Relaxed surfaces of MgLu2Te4 (P2/m)

Miller indices refer to the conventional cell with roughly a = 7.2 Å, b = 4.2 Å, c = 7.4 Å, beta = 109.0°. A slab's termination, or an adsorbate's site, needn't be the most stable one. Unless it was free, the lattice is the bulk crystal's, which may come from another functional.

A (001) slab (8 Lu, 4 Mg and 16 Te atoms), relaxed in r2SCAN+rVV10:
28
Lattice="7.2705 0 0 0 8.5 0 0 0 29.0845" pbc="T T F"
Mg 0.069 0 8.489
Te 4.809 0 9.239
Te 1.377 2.176 9.283
Te 4.875 4.25 9.298
Te 1.377 6.324 9.283
Lu 6.115 2.196 11.011
Lu 6.115 6.304 11.011
Lu 2.47 0 11.136
Lu 2.568 4.25 11.106
Te 0.026 0 12.756
Te 0.104 4.25 12.794
Te 3.726 2.112 12.882
Te 3.726 6.388 12.882
Mg 5.067 4.25 14.526
Mg 5.049 0 14.558
Te 6.39 2.138 16.202
Te 6.39 6.362 16.202
Te 2.742 0 16.291
Te 2.821 4.25 16.328
Lu 0.376 4.25 17.949
Lu 0.278 0 17.979
Lu 4.001 2.054 18.073
Lu 4.001 6.446 18.073
Te 5.242 0 19.786
Te 1.47 2.074 19.802
Te 5.308 4.25 19.845
Te 1.47 6.426 19.802
Mg 2.777 4.25 20.596

A (001) slab (4 Lu, 2 Mg and 8 Te atoms), relaxed in r2SCAN+rVV10 with the first 7 atoms held:
14
Lattice="4.25 0 0 0 7.2705 0 0 0 27.4117" pbc="T T F"
Lu 0 2.529 11.081
Lu 2.125 6.164 11.081
Te 0 0.123 12.828
Te 2.125 3.727 12.869
Mg 0 5.058 14.542
Te 2.125 6.39 16.215
Te 0 2.724 16.256
Mg 0 7.265 7.926
Te 2.125 1.378 9.191
Te 0 4.896 9.263
Lu 0 0.328 18.107
Lu 2.125 3.938 18.095
Te 2.125 1.502 19.777
Te 0 5.168 19.778

A (10-1) slab (12 Lu, 6 Mg and 24 Te atoms), relaxed in r2SCAN+rVV10:
42
Lattice="4.25 0 0 0 17.147 0 0 0 32.9283" pbc="T T F"
Te 0 4.315 7.657
Te 0 8.478 7.672
Lu 2.125 6.41 7.94
Te 2.125 15.096 10.047
Te 2.125 10.969 10.332
Mg 0 8.456 10.416
Lu 0 4.166 10.547
Te 2.125 1.938 10.554
Lu 0 13.066 10.721
Te 2.125 6.314 10.897
Mg 0 16.956 10.891
Te 0 8.709 13.307
Lu 2.125 10.816 13.345
Lu 2.125 2.025 13.593
Te 0 4.132 13.601
Te 0 12.986 13.568
Te 0 17.016 13.679
Te 2.125 6.461 16.277
Lu 0 8.588 16.286
Te 2.125 10.761 16.367
Mg 0 4.284 16.464
Mg 0 12.857 16.464
Te 2.125 14.954 16.561
Lu 0 17.127 16.642
Te 2.125 2.107 16.651
Te 0 8.699 19.25
Te 0 4.436 19.327
Lu 2.125 6.543 19.335
Te 0 12.729 19.36
Lu 2.125 14.899 19.583
Te 0 17.006 19.622
Te 2.125 2.254 22.032
Mg 0 8.758 22.037
Lu 0 12.649 22.207
Lu 0 4.402 22.381
Te 2.125 6.63 22.374
Mg 0 0.112 22.512
Te 2.125 14.746 22.596
Te 2.125 10.619 22.882
Lu 2.125 2.158 24.988
Te 0 0.09 25.256
Te 0 4.253 25.271

A (111) slab (8 Lu, 4 Mg and 16 Te atoms), relaxed in r2SCAN+rVV10 with the first 14 atoms held:
28
Lattice="8.4215 0 0 0.2351 8.4154 0 0 0 24.3054" pbc="T T F"
Mg 0 0 10.644
Te 2.222 2.037 10.638
Te 6.406 2.08 10.649
Lu 0.118 4.208 10.644
Lu 4.328 4.208 10.644
Te 2.251 6.335 10.638
Te 6.435 6.378 10.649
Lu 2.184 2.121 13.662
Lu 6.394 2.121 13.662
Te 8.527 4.249 13.656
Te 4.29 4.292 13.667
Mg 6.512 6.329 13.662
Te 0.312 8.366 13.657
Te 4.496 8.409 13.667
Te 4.288 8.257 6.891
Te 0.146 4.216 7.525
Te 4.344 4.164 7.646
Te 8.357 0.044 7.675
Lu 2.245 6.32 7.747
Lu 6.434 6.393 7.738
Mg 2.29 1.92 7.77
Mg 4.221 4.409 16.536
Lu 4.267 0.009 16.559
Te 6.576 6.285 16.63
Lu 0.313 8.351 16.567
Te 2.168 2.165 16.659
Te 6.366 2.113 16.78
Te 2.459 6.487 17.415

A (10-2) slab (16 Lu, 8 Mg and 32 Te atoms), relaxed in r2SCAN+rVV10:
56
Lattice="8.5 0 0 0 14.1393 0 0 0 29.4779" pbc="T T F"
Te 2.039 6.382 8.03
Te 6.461 6.382 8.03
Te 4.25 13.023 8.404
Te 0 13.098 8.446
Mg 0 8.189 9.165
Lu 0 5.066 9.422
Lu 2.179 0.601 9.53
Lu 6.321 0.601 9.53
Mg 4.25 5.569 9.492
Te 4.25 2.716 10.098
Te 2.106 9.877 10.142
Te 6.394 9.877 10.142
Te 0 2.43 10.45
Lu 4.25 11.698 11.045
Lu 0 11.733 11.133
Te 0 6.608 11.935
Te 4.25 6.608 12.092
Te 2.171 13.618 12.238
Te 6.329 13.618 12.238
Mg 4.25 1.562 12.833
Lu 2.131 8.596 12.837
Lu 6.369 8.596 12.837
Mg 0 1.363 13.104
Te 4.25 10.477 13.778
Te 2.135 3.411 13.859
Te 6.365 3.411 13.859
Te 0 10.408 13.863
Lu 0 5.355 14.721
Lu 4.25 5.365 14.757
Te 4.25 0.312 15.614
Te 2.115 7.309 15.619
Te 6.385 7.309 15.619
Te 0 0.243 15.7
Mg 4.25 9.357 16.373
Lu 2.119 2.124 16.641
Lu 6.381 2.124 16.641
Mg 0 9.158 16.645
Te 2.079 11.242 17.24
Te 6.421 11.242 17.24
Te 0 4.112 17.386
Te 4.25 4.112 17.543
Lu 4.25 13.126 18.345
Lu 0 13.162 18.433
Te 4.25 8.29 19.028
Te 2.144 0.843 19.335
Te 6.356 0.843 19.335
Te 0 8.004 19.38
Lu 2.071 10.119 19.948
Lu 6.429 10.119 19.948
Mg 0 5.151 19.986
Lu 4.25 5.654 20.056
Mg 4.25 2.531 20.313
Te 4.25 11.761 21.032
Te 0 11.836 21.074
Te 2.211 4.338 21.448
Te 6.289 4.338 21.448
